Relaxed structures from a DFT study of interstitial Cu at the stacking fault (4,1) on (0001) in SiC (P63mc); 4H polytype

They can include metastable forms, forms that only their symmetry keeps from distorting, and reference structures, such as a clean host or a free molecule. Many lattices were held, and may come from another functional. Learned potentials proposed many of the starting structures, and made any amorphous part.

A periodic cell with the fault and a point defect at one site (108 C, 1 Cu and 108 Si atoms, charge +1), relaxed in r2SCAN:
217
Lattice="9.2277 -5.3276 0 0 10.6552 0 0 0 22.6585" pbc="T T T"
C 4.613 -2.662 1.886
C 7.689 -2.662 1.889
C 0 0.001 1.894
C 3.077 0.002 1.889
C 6.152 0.001 1.882
C 1.539 2.665 1.889
C 4.614 2.665 1.886
C 7.69 2.664 1.889
C 0 5.328 1.886
C 3.076 5.329 1.882
C 6.151 5.329 1.889
C 1.538 7.992 1.889
Si 6.149 -3.549 2.503
Si 1.54 -0.888 2.503
Si 4.617 -0.886 2.499
Si 7.687 -0.885 2.499
Si 0 1.78 2.504
Si 3.078 1.778 2.503
Si 6.151 1.774 2.499
Si 1.54 4.443 2.499
Si 4.611 4.442 2.499
Si 7.688 4.44 2.503
Si 0 7.102 2.503
Si 3.077 7.102 2.499
C 6.149 -3.549 4.394
C 1.544 -0.89 4.4
C 4.622 -0.886 4.389
C 7.686 -0.881 4.389
C 0 1.784 4.4
C 3.079 1.779 4.394
C 6.149 1.77 4.39
C 1.543 4.447 4.389
C 4.607 4.441 4.39
C 7.685 4.437 4.4
C 0 7.101 4.394
C 3.08 7.098 4.389
Si 7.685 -4.435 5.009
Si 3.096 -1.786 4.992
Si 6.156 -1.774 5.022
Si 1.544 0.892 5.009
Si 4.613 0.885 5.022
Si 7.688 0.892 5.022
Si 6.133 3.542 4.993
Si 0 3.576 4.992
Si 3.072 3.553 5.022
Si 1.541 6.22 5.022
Si 4.616 6.213 5.022
Si 0 8.874 5.009
C 7.667 -4.425 6.903
C 3.16 -1.823 6.89
C 6.167 -1.774 6.923
C 1.562 0.903 6.903
C 4.608 0.876 6.923
C 7.682 0.901 6.923
C 6.07 3.505 6.89
C 3.062 3.554 6.923
C 0.001 3.65 6.89
C 1.547 6.228 6.923
C 4.621 6.203 6.923
C 0.001 8.853 6.903
Si 1.689 -0.975 7.478
Si 0 1.952 7.477
Si 7.54 4.353 7.479
Si 6.144 -3.546 7.555
Si 4.647 -0.888 7.555
Si 7.675 -0.858 7.555
Si 6.135 1.75 7.555
Si 3.085 1.782 7.555
Si 4.582 4.439 7.555
Si 1.554 4.47 7.555
Si 0.001 7.094 7.555
Si 3.094 7.077 7.555
Cu 0.002 0.004 8.226
C 6.152 -3.551 9.442
C 4.619 -0.89 9.441
C 7.689 -0.882 9.441
C 3.076 1.776 9.443
C 6.148 1.773 9.441
C 1.539 4.445 9.441
C 4.609 4.438 9.441
C 0 7.104 9.442
C 3.08 7.1 9.441
C 1.565 -0.903 9.469
C 0 1.807 9.469
C 7.664 4.425 9.469
Si 4.615 -2.664 10.077
Si 7.679 -2.653 10.083
Si 3.091 0.004 10.083
Si 6.152 0 10.078
Si 7.687 2.65 10.083
Si 1.549 2.674 10.083
Si 4.614 2.664 10.076
Si 0 5.328 10.077
Si 3.076 5.328 10.078
Si 6.138 5.332 10.083
Si 1.542 7.977 10.083
Si 0 0 10.29
C 4.613 -2.663 11.961
C 7.687 -2.663 11.969
C 3.078 0.003 11.969
C 6.152 0 11.962
C 1.542 2.665 11.969
C 4.616 2.665 11.961
C 7.692 2.661 11.969
C 0 5.326 11.961
C 3.076 5.328 11.962
C 6.151 5.33 11.969
C 1.537 7.988 11.968
C 0.001 0 12.083
Si 7.665 -4.425 12.63
Si 3.077 -1.776 12.596
Si 6.148 -1.774 12.596
Si 1.564 0.903 12.63
Si 4.618 0.891 12.596
Si 7.69 0.883 12.596
Si 0 3.553 12.596
Si 3.081 3.554 12.596
Si 6.152 3.552 12.596
Si 1.538 6.211 12.596
Si 4.61 6.218 12.596
Si 0.001 8.851 12.63
C 7.683 -4.435 14.498
C 3.076 -1.775 14.478
C 6.15 -1.775 14.478
C 1.546 0.892 14.498
C 4.616 0.89 14.478
C 7.69 0.886 14.478
C 0 3.552 14.478
C 3.078 3.553 14.478
C 6.153 3.552 14.478
C 1.537 6.214 14.478
C 4.612 6.217 14.478
C 0 8.872 14.498
Si 6.145 -3.548 15.12
Si 1.541 -0.889 15.119
Si 4.614 -0.886 15.112
Si 7.689 -0.889 15.112
Si 0 1.78 15.119
Si 3.083 1.78 15.12
Si 6.154 1.776 15.112
Si 1.539 4.439 15.112
Si 4.615 4.441 15.112
Si 7.687 4.438 15.119
Si 0 7.096 15.12
Si 3.074 7.103 15.112
C 6.149 -3.55 17.005
C 1.539 -0.888 17.004
C 4.613 -0.887 17
C 7.689 -0.889 17
C 0 1.777 17.003
C 3.079 1.778 17.004
C 6.153 1.776 17
C 1.538 4.439 17
C 4.615 4.441 17
C 7.69 4.44 17.004
C 0 7.101 17.004
C 3.075 7.104 17
Si 7.689 -4.439 17.631
Si 3.077 -1.776 17.631
Si 6.151 -1.775 17.631
Si 1.539 0.889 17.631
Si 4.615 0.889 17.63
Si 7.689 0.887 17.63
Si 0 3.552 17.63
Si 3.077 3.553 17.63
Si 6.152 3.552 17.63
Si 1.538 6.215 17.63
Si 4.612 6.216 17.63
Si 0 8.879 17.631
C 7.69 -4.439 19.52
C 3.076 -1.775 19.52
C 6.151 -1.775 19.52
C 1.538 0.889 19.52
C 4.614 0.889 19.519
C 7.689 0.888 19.519
C 0 3.552 19.519
C 3.076 3.553 19.519
C 6.152 3.553 19.519
C 1.538 6.216 19.519
C 4.613 6.216 19.519
C 0 8.88 19.52
Si 6.151 -3.551 20.14
Si 1.538 -0.887 20.142
Si 4.613 -0.887 20.14
Si 7.69 -0.888 20.14
Si 0 1.776 20.141
Si 3.076 1.777 20.14
Si 6.152 1.777 20.14
Si 1.538 4.44 20.14
Si 4.614 4.44 20.14
Si 7.69 4.44 20.142
Si 0 7.104 20.14
Si 3.075 7.104 20.14
C 6.151 -3.551 22.026
C 1.537 -0.887 22.028
C 4.613 -0.887 22.026
C 7.689 -0.888 22.026
C 0 1.776 22.028
C 3.076 1.777 22.026
C 6.152 1.777 22.026
C 1.537 4.44 22.026
C 4.614 4.441 22.026
C 7.69 4.441 22.028
C 0 7.104 22.026
C 3.075 7.104 22.026
Si 6.151 0.001 22.648
Si 3.076 5.328 22.648
Si 4.613 -2.663 22.65
Si 7.689 -2.663 22.652
Si 0 0.001 22.654
Si 3.076 0.001 22.652
Si 1.538 2.665 22.652
Si 4.614 2.665 22.651
Si 7.69 2.664 22.652
Si 0 5.328 22.65
Si 6.151 5.329 22.652
Si 1.537 7.992 22.652

A periodic cell with the fault and a point defect at one site (108 C, 1 Cu and 108 Si atoms, charge +1), relaxed in r2SCAN:
217
Lattice="9.2277 -5.3276 0 0 10.6552 0 0 0 22.6585" pbc="T T T"
Si 4.615 -2.664 0.001
Si 7.69 -2.664 0.001
Si 0.001 0 0.002
Si 3.077 0 0.002
Si 6.153 0 0.001
Si 1.539 2.664 0.002
Si 4.615 2.664 0.001
Si 7.69 2.664 0.001
Si 0.001 5.328 0.001
Si 3.077 5.328 0.001
Si 6.152 5.328 0.001
Si 1.539 7.991 0.001
C 4.615 -2.664 1.892
C 7.69 -2.664 1.893
C 0 0 1.894
C 3.076 0 1.894
C 6.152 0 1.892
C 1.538 2.664 1.894
C 4.614 2.664 1.893
C 7.69 2.664 1.892
C 0 5.328 1.892
C 3.076 5.328 1.892
C 6.152 5.328 1.892
C 1.538 7.991 1.893
Si 6.152 -3.552 2.51
Si 1.538 -0.888 2.511
Si 4.615 -0.888 2.51
Si 7.691 -0.887 2.51
Si 0 1.776 2.511
Si 3.077 1.776 2.511
Si 6.152 1.775 2.51
Si 1.538 4.441 2.51
Si 4.614 4.44 2.51
Si 7.689 4.439 2.51
Si 0 7.104 2.51
Si 3.077 7.104 2.51
C 1.538 -0.888 4.401
C 4.617 -0.889 4.4
C 7.691 -0.887 4.398
C 0 1.776 4.401
C 3.076 1.776 4.401
C 6.152 1.774 4.398
C 9.226 1.777 4.398
C 1.538 4.443 4.4
C 4.612 4.441 4.398
C 7.687 4.438 4.4
C 3.078 7.104 4.398
C 6.152 7.102 4.398
Si 3.078 -1.777 5.02
Si 6.158 -1.779 5.019
Si 1.538 0.888 5.023
Si 4.616 0.887 5.02
Si 7.69 0.888 5.025
Si 6.146 3.548 5.018
Si 0 3.554 5.02
Si 3.076 3.554 5.02
Si 9.226 3.551 5.02
Si 1.538 6.223 5.018
Si 4.614 6.216 5.025
Si 7.688 6.214 5.02
C 3.082 -1.775 6.918
C 6.166 -1.784 6.913
C 1.538 0.888 6.921
C 4.616 0.883 6.918
C 7.689 0.888 6.924
C 6.137 3.544 6.913
C 0.003 3.557 6.918
C 3.072 3.557 6.918
C 9.221 3.553 6.918
C 1.538 6.233 6.913
C 4.614 6.216 6.924
C 7.687 6.21 6.918
Si 9.225 -3.55 7.525
Si 4.633 -0.899 7.509
Si 7.695 -0.887 7.541
Si 3.078 1.778 7.525
Si 6.15 1.771 7.541
Si 9.224 1.78 7.541
Si 4.608 4.441 7.541
Si 7.67 4.428 7.508
Si 1.538 4.464 7.508
Si 3.079 7.108 7.541
Si 6.154 7.099 7.541
Si 1.538 9.764 7.525
C 9.204 -3.537 9.413
C 4.697 -0.936 9.402
C 7.704 -0.887 9.436
C 3.098 1.791 9.413
C 6.145 1.763 9.436
C 9.219 1.789 9.436
C 4.599 4.441 9.436
C 7.605 4.391 9.401
C 1.538 4.54 9.401
C 3.084 7.117 9.436
C 6.158 7.091 9.436
C 1.537 9.741 9.414
Si 3.228 -0.088 9.996
Si 1.538 2.845 9.994
Si 9.073 5.238 9.995
Si 7.681 -2.659 10.07
Si 6.184 -0.002 10.07
Si 9.212 0.03 10.07
Si 7.671 2.637 10.07
Si 4.622 2.669 10.071
Si 6.119 5.326 10.07
Si 3.091 5.358 10.07
Si 1.537 7.983 10.071
Si 4.631 7.965 10.07
Cu 1.534 0.894 10.723
C 4.618 -2.667 11.957
C 7.69 -2.664 11.958
C 3.101 -0.015 11.983
C 6.156 -0.002 11.957
C 1.538 2.695 11.983
C 4.614 2.664 11.959
C 7.686 2.661 11.957
C -0.001 5.333 11.957
C 3.076 5.333 11.957
C 6.147 5.326 11.957
C 9.202 5.312 11.983
C 1.538 7.991 11.958
Si 6.152 -1.776 12.592
Si 9.217 -1.766 12.598
Si 4.628 0.892 12.598
Si 7.69 0.888 12.592
Si 9.224 3.537 12.598
Si 3.087 3.562 12.598
Si 6.151 3.552 12.592
Si 1.538 6.216 12.592
Si 4.614 6.216 12.592
Si 7.675 6.22 12.598
Si 3.079 8.865 12.598
Si 1.538 0.887 12.797
C 7.688 -4.437 14.483
C 6.151 -1.775 14.476
C 9.225 -1.776 14.483
C 4.616 0.89 14.483
C 7.69 0.888 14.475
C 3.079 3.552 14.482
C 6.154 3.553 14.476
C 1.538 6.214 14.476
C 4.614 6.216 14.475
C 0.002 8.877 14.483
C 3.075 8.877 14.483
C 1.538 0.888 14.59
Si 6.148 -3.55 15.115
Si 9.204 -3.538 15.147
Si 4.615 -0.888 15.116
Si 7.686 -0.886 15.115
Si 3.1 1.79 15.147
Si 6.156 1.778 15.115
Si 1.538 4.44 15.116
Si 4.618 4.442 15.115
Si 7.689 4.439 15.116
Si 0 7.099 15.115
Si 3.076 7.099 15.115
Si 1.538 9.74 15.147
C 6.151 -3.551 17.002
C 9.222 -3.548 17.02
C 4.614 -0.887 17.003
C 7.689 -0.887 17.002
C 3.083 1.78 17.02
C 6.154 1.777 17.002
C 1.539 4.439 17.003
C 4.616 4.441 17.002
C 7.691 4.44 17.003
C 0.001 7.102 17.002
C 3.077 7.102 17.002
C 1.539 9.76 17.021
Si 6.152 -1.775 17.635
Si 9.227 -1.771 17.641
Si 1.539 0.888 17.642
Si 4.62 0.887 17.641
Si 7.69 0.888 17.635
Si 9.225 3.548 17.642
Si 3.078 3.557 17.641
Si 6.153 3.552 17.635
Si 1.539 6.215 17.635
Si 4.615 6.216 17.635
Si 7.685 6.215 17.641
Si 3.08 8.876 17.641
C 3.078 -1.777 19.527
C 6.153 -1.776 19.523
C 1.539 0.888 19.527
C 4.616 0.887 19.527
C 7.69 0.888 19.523
C 0.001 3.554 19.527
C 3.077 3.554 19.527
C 6.152 3.551 19.523
C 9.227 3.551 19.527
C 1.539 6.216 19.523
C 4.615 6.216 19.523
C 7.689 6.215 19.527
Si 6.152 -3.552 20.149
Si 1.539 -0.889 20.149
Si 4.616 -0.889 20.15
Si 7.69 -0.887 20.149
Si 0 1.776 20.149
Si 3.077 1.776 20.149
Si 6.153 1.776 20.149
Si 1.539 4.441 20.15
Si 4.615 4.44 20.149
Si 7.689 4.439 20.15
Si 0 7.103 20.149
Si 3.077 7.103 20.149
C 6.152 -3.552 22.032
C 1.539 -0.888 22.032
C 4.615 -0.888 22.032
C 7.69 -0.888 22.032
C 0.001 1.776 22.032
C 3.077 1.776 22.032
C 6.153 1.776 22.032
C 1.539 4.44 22.033
C 4.615 4.44 22.032
C 7.69 4.44 22.033
C 0.001 7.103 22.032
C 3.077 7.103 22.032

A periodic cell with the fault and a point defect at one site (108 C, 1 Cu and 108 Si atoms, charge +1), relaxed in r2SCAN:
217
Lattice="9.2277 -5.3276 0 0 10.6552 0 0 0 22.6585" pbc="T T T"
Si 4.615 -2.66 0.015
Si 7.692 -2.661 0.013
Si 0.004 0.002 0.011
Si 3.081 0.002 0.013
Si 6.156 0.002 0.013
Si 1.543 2.667 0.014
Si 4.62 2.667 0.015
Si 7.693 2.664 0.014
Si 0.004 5.326 0.015
Si 3.08 5.33 0.014
Si 6.154 5.33 0.014
Si 1.542 7.992 0.013
C 4.617 -2.661 1.9
C 7.693 -2.662 1.899
C 0.004 0.002 1.897
C 3.08 0.002 1.899
C 6.155 0.002 1.9
C 1.542 2.665 1.899
C 4.618 2.666 1.901
C 7.694 2.665 1.9
C 0.004 5.328 1.901
C 3.079 5.329 1.9
C 6.155 5.33 1.899
C 1.542 7.993 1.899
Si 6.155 -3.55 2.524
Si 1.542 -0.886 2.523
Si 4.617 -0.886 2.525
Si 7.693 -0.886 2.525
Si 0.003 1.778 2.523
Si 3.08 1.778 2.524
Si 6.156 1.778 2.525
Si 1.542 4.441 2.525
Si 4.618 4.442 2.525
Si 7.693 4.442 2.523
Si 0.004 7.105 2.524
Si 3.079 7.105 2.525
C 6.155 -3.55 4.407
C 1.542 -0.887 4.406
C 4.617 -0.886 4.407
C 7.693 -0.886 4.407
C 0.003 1.778 4.406
C 3.079 1.778 4.407
C 6.156 1.778 4.407
C 1.541 4.441 4.407
C 4.618 4.441 4.407
C 7.694 4.441 4.406
C 0.004 7.105 4.407
C 3.079 7.105 4.407
Si 7.693 -4.438 5.035
Si 3.079 -1.774 5.036
Si 6.155 -1.774 5.036
Si 1.541 0.889 5.034
Si 4.617 0.89 5.036
Si 7.693 0.89 5.036
Si 0.003 3.553 5.036
Si 3.08 3.553 5.036
Si 6.156 3.554 5.036
Si 1.542 6.217 5.036
Si 4.618 6.217 5.036
Si 0.004 8.881 5.035
C 7.694 -4.438 6.926
C 3.08 -1.775 6.928
C 6.156 -1.774 6.927
C 1.541 0.889 6.926
C 4.617 0.889 6.927
C 7.694 0.89 6.927
C 0.003 3.554 6.928
C 3.079 3.553 6.927
C 6.156 3.553 6.927
C 1.542 6.217 6.927
C 4.618 6.217 6.927
C 0.004 8.881 6.926
Si 6.157 -3.55 7.545
Si 1.542 -0.886 7.546
Si 4.618 -0.886 7.547
Si 7.693 -0.886 7.547
Si 0.004 1.777 7.546
Si 3.079 1.777 7.545
Si 6.155 1.777 7.547
Si 1.542 4.442 7.547
Si 4.617 4.441 7.547
Si 7.694 4.441 7.546
Si 0.004 7.106 7.545
Si 3.08 7.104 7.547
C 6.158 -3.551 9.434
C 1.542 -0.887 9.435
C 4.619 -0.888 9.436
C 7.694 -0.885 9.436
C 0.004 1.777 9.435
C 3.078 1.777 9.434
C 6.155 1.777 9.436
C 1.542 4.443 9.436
C 4.617 4.44 9.436
C 7.694 4.441 9.435
C 0.004 7.107 9.434
C 3.082 7.104 9.436
Si 4.622 -2.665 10.053
Si 7.694 -2.661 10.053
Si 0.004 0.001 10.053
Si 3.081 0.001 10.053
Si 6.156 0.002 10.058
Si 1.542 2.667 10.053
Si 4.615 2.663 10.053
Si 7.693 2.665 10.053
Si 0.004 5.333 10.053
Si 3.08 5.329 10.058
Si 6.155 5.328 10.053
Si 1.544 7.992 10.053
C 4.627 -2.667 11.944
C 7.696 -2.659 11.946
C 0.004 0.001 11.947
C 3.082 -0.001 11.946
C 1.541 2.669 11.946
C 4.611 2.661 11.944
C 7.691 2.665 11.946
C 0.005 5.339 11.944
C 6.154 5.326 11.946
C 1.547 7.992 11.946
C 6.156 0.002 11.952
C 3.081 5.329 11.952
Si 7.691 -4.436 12.554
Si 3.093 -1.781 12.55
Si 6.159 -1.774 12.57
Si 1.546 0.891 12.554
Si 4.618 0.887 12.569
Si 7.692 0.891 12.57
Si 6.145 3.546 12.55
Si 0.005 3.567 12.55
Si 3.078 3.554 12.57
Si 1.545 6.219 12.57
Si 4.619 6.214 12.57
Si 0.005 8.877 12.554
C 3.12 -1.797 14.441
C 6.118 3.531 14.441
C 0.005 3.599 14.441
C 7.684 -4.431 14.45
C 6.163 -1.773 14.465
C 1.554 0.896 14.45
C 4.616 0.884 14.465
C 7.691 0.895 14.465
C 3.075 3.554 14.465
C 1.547 6.223 14.465
C 4.622 6.211 14.465
C 0.005 8.868 14.45
Si 1.613 -0.926 15.031
Si 0.005 1.857 15.031
Si 7.626 4.402 15.031
Si 6.151 -3.546 15.093
Si 4.633 -0.887 15.097
Si 7.689 -0.873 15.097
Si 3.087 1.781 15.093
Si 6.149 1.766 15.096
Si 4.605 4.44 15.096
Si 1.55 4.454 15.097
Si 0.006 7.098 15.093
Si 3.09 7.093 15.097
Cu 0.005 0.001 16.392
C 6.13 -3.534 16.992
C 1.608 -0.924 17.017
C 4.624 -0.886 16.992
C 7.691 -0.882 16.992
C 3.108 1.793 16.992
C 6.154 1.772 16.992
C 0.005 1.852 17.017
C 1.546 4.446 16.992
C 4.613 4.442 16.992
C 7.629 4.403 17.017
C 0.005 7.073 16.992
C 3.083 7.1 16.992
Si 3.114 -1.794 17.64
Si 6.155 -1.762 17.631
Si 4.63 0.885 17.632
Si 7.685 0.883 17.631
Si 6.123 3.534 17.64
Si 0.005 3.592 17.64
Si 3.082 3.565 17.631
Si 1.553 6.21 17.631
Si 4.608 6.212 17.631
Si 7.606 -4.387 17.698
Si 1.631 0.941 17.699
Si 0.005 8.778 17.698
C 7.687 -4.434 19.55
C 3.088 -1.778 19.526
C 6.157 -1.773 19.522
C 4.618 0.889 19.522
C 7.693 0.891 19.522
C 6.15 3.55 19.525
C 0.005 3.562 19.526
C 3.08 3.554 19.522
C 1.544 6.218 19.522
C 4.618 6.216 19.522
C 0.005 8.873 19.55
C 1.549 0.894 19.55
Si 6.143 -3.543 20.168
Si 1.553 -0.892 20.161
Si 4.621 -0.885 20.157
Si 7.692 -0.884 20.157
Si 0.004 1.79 20.161
Si 3.093 1.785 20.169
Si 6.155 1.775 20.157
Si 1.545 4.444 20.157
Si 4.615 4.442 20.157
Si 7.684 4.436 20.161
Si 0.004 7.091 20.168
Si 3.082 7.102 20.157
C 6.152 -3.548 22.041
C 1.543 -0.887 22.037
C 4.618 -0.885 22.036
C 7.693 -0.886 22.036
C 0.004 1.78 22.037
C 3.083 1.78 22.042
C 6.156 1.777 22.036
C 1.543 4.442 22.036
C 4.617 4.442 22.036
C 7.692 4.441 22.037
C 0.004 7.102 22.041
C 3.079 7.105 22.036

A periodic cell with the fault and a point defect at one site (108 C, 1 Cu and 108 Si atoms, charge +1), relaxed in r2SCAN:
217
Lattice="9.2277 -5.3276 0 0 10.6552 0 0 0 22.6585" pbc="T T T"
Si 7.687 -2.666 0.009
Si 3.073 -0.002 0.007
Si 6.149 -0.002 0.007
Si 9.225 -0.002 0.008
Si 1.535 2.662 0.007
Si 4.611 2.662 0.007
Si 7.687 2.662 0.007
Si 3.073 5.326 0.007
Si 6.149 5.326 0.007
Si 9.225 5.326 0.008
Si 1.535 7.989 0.008
Si 4.611 7.989 0.008
C 7.687 -2.666 1.897
C 3.073 -0.002 1.896
C 6.149 -0.002 1.896
C 9.225 -0.002 1.896
C 1.535 2.662 1.896
C 4.611 2.662 1.896
C 7.687 2.662 1.896
C 3.073 5.326 1.896
C 6.149 5.326 1.896
C 9.225 5.326 1.896
C 1.535 7.989 1.897
C 4.611 7.989 1.896
Si 9.225 -3.554 2.517
Si 4.611 -0.89 2.517
Si 7.687 -0.89 2.517
Si 3.073 1.774 2.517
Si 6.149 1.774 2.517
Si 9.225 1.774 2.517
Si 1.535 4.438 2.517
Si 4.611 4.438 2.517
Si 7.687 4.438 2.517
Si 3.073 7.102 2.517
Si 6.149 7.102 2.517
Si 1.535 9.765 2.517
C 9.225 -3.554 4.403
C 4.611 -0.89 4.403
C 7.687 -0.89 4.403
C 3.073 1.774 4.403
C 6.149 1.774 4.403
C 9.225 1.774 4.403
C 1.535 4.438 4.403
C 4.611 4.438 4.403
C 7.687 4.438 4.402
C 3.073 7.102 4.403
C 6.149 7.102 4.403
C 1.535 9.765 4.403
Si 6.149 -1.777 5.029
Si 9.225 -1.778 5.029
Si 1.534 0.885 5.028
Si 4.611 0.885 5.028
Si 7.688 0.885 5.028
Si 3.073 3.55 5.028
Si 6.149 3.55 5.028
Si 9.225 3.549 5.028
Si 1.536 6.214 5.028
Si 4.611 6.215 5.028
Si 7.686 6.213 5.028
Si 3.073 8.878 5.028
C 6.15 -1.776 6.923
C 9.226 -1.779 6.923
C 1.533 0.884 6.921
C 4.611 0.886 6.922
C 7.69 0.884 6.921
C 3.073 3.55 6.922
C 6.149 3.55 6.922
C 9.224 3.548 6.923
C 1.537 6.213 6.923
C 4.611 6.217 6.921
C 7.685 6.213 6.923
C 3.073 8.879 6.923
Si 9.223 -3.555 7.539
Si 4.611 -0.89 7.539
Si 7.689 -0.891 7.539
Si 3.07 1.772 7.533
Si 6.152 1.772 7.533
Si 1.535 4.438 7.54
Si 4.611 4.441 7.533
Si 7.687 4.438 7.539
Si -0.001 7.1 7.539
Si 3.073 7.104 7.539
Si 6.149 7.104 7.539
Si 1.533 9.764 7.539
C 9.22 -3.557 9.43
C 6.148 -3.548 9.431
C 4.611 -0.889 9.434
C 7.692 -0.892 9.431
C 3.068 1.771 9.424
C 6.154 1.771 9.424
C 1.536 4.437 9.434
C 4.611 4.443 9.424
C 7.686 4.437 9.434
C 0.001 7.098 9.431
C 3.074 7.107 9.431
C 1.53 9.763 9.43
Si 3.066 -0.007 10.04
Si 6.156 -0.007 10.04
Si 1.527 2.658 10.04
Si 4.611 2.662 10.012
Si 7.694 2.658 10.04
Si 3.073 5.334 10.04
Si 6.149 5.334 10.04
Si 7.687 -2.666 10.054
Si 9.226 -0.003 10.056
Si 9.223 5.325 10.055
Si 1.535 7.989 10.055
Si 4.611 7.991 10.055
C 7.687 -2.666 11.95
C 3.053 -0.021 11.937
C 6.169 -0.021 11.937
C 1.508 2.654 11.938
C 4.611 2.662 11.865
C 7.713 2.654 11.937
C 3.066 5.353 11.937
C 6.155 5.353 11.937
C 1.535 7.99 11.95
C 9.225 -0.002 11.952
C 9.224 5.325 11.952
C 4.611 7.99 11.952
Si 4.611 0.788 12.504
Si 2.989 3.599 12.504
Si 6.233 3.599 12.504
Si 7.697 -4.43 12.58
Si 6.154 -1.792 12.58
Si 9.21 -1.775 12.58
Si 1.53 0.883 12.577
Si 7.692 0.883 12.577
Si 1.525 6.225 12.58
Si 4.611 6.22 12.577
Si 0.012 8.88 12.58
Si 3.068 8.863 12.58
Cu 4.611 2.661 13.828
C 7.688 -4.436 14.47
C 6.153 -1.782 14.47
C 9.219 -1.779 14.47
C 4.611 0.813 14.501
C 1.511 0.872 14.468
C 7.71 0.872 14.468
C 3.01 3.586 14.5
C 6.212 3.586 14.5
C 1.534 6.219 14.47
C 4.611 6.241 14.468
C 0.002 8.876 14.47
C 3.069 8.873 14.47
Si 6.158 -3.547 15.11
Si 9.214 -3.549 15.11
Si 4.611 -0.926 15.119
Si 7.688 -0.901 15.11
Si 1.504 4.455 15.119
Si 7.718 4.455 15.119
Si 0.008 7.106 15.11
Si 3.064 7.108 15.11
Si 1.534 9.754 15.11
Si 2.991 1.726 15.178
Si 6.231 1.726 15.178
Si 4.611 4.532 15.178
C 9.225 -3.553 17
C 4.611 -0.899 17.004
C 7.686 -0.89 17
C 3.067 1.77 17.03
C 6.155 1.77 17.03
C 9.224 1.775 17
C 1.527 4.442 17.004
C 4.611 4.444 17.03
C 7.694 4.442 17.004
C 3.072 7.101 17
C 6.15 7.101 17
C 1.536 9.765 17
Si 7.688 -4.439 17.64
Si 6.151 -1.78 17.64
Si 9.222 -1.779 17.64
Si 4.611 0.874 17.645
Si 3.063 3.555 17.645
Si 6.159 3.555 17.645
Si 1.534 6.216 17.64
Si 0 8.877 17.64
Si 3.071 8.875 17.64
Si 1.523 0.879 17.651
Si 7.698 0.879 17.651
Si 4.611 6.227 17.651
C 6.15 -1.778 19.525
C 9.224 -1.779 19.525
C 1.531 0.884 19.531
C 4.611 0.884 19.527
C 7.69 0.884 19.531
C 9.225 3.549 19.525
C 3.071 3.55 19.527
C 6.15 3.55 19.527
C 1.535 6.214 19.525
C 4.611 6.217 19.531
C 7.686 6.214 19.525
C 3.072 8.877 19.525
Si 9.223 -3.554 20.156
Si 4.611 -0.892 20.154
Si 7.687 -0.892 20.156
Si 3.072 1.773 20.154
Si 6.15 1.773 20.154
Si 9.227 1.774 20.156
Si 1.533 4.438 20.154
Si 4.611 4.439 20.154
Si 7.688 4.438 20.154
Si 3.071 7.103 20.156
Si 6.15 7.103 20.156
Si 1.534 9.763 20.156
C 9.224 -3.554 22.035
C 4.611 -0.89 22.034
C 7.687 -0.891 22.035
C 3.073 1.774 22.034
C 6.149 1.774 22.034
C 9.225 1.774 22.035
C 1.535 4.438 22.034
C 4.611 4.438 22.034
C 7.687 4.438 22.034
C 3.073 7.102 22.035
C 6.149 7.102 22.035
C 1.535 9.765 22.035
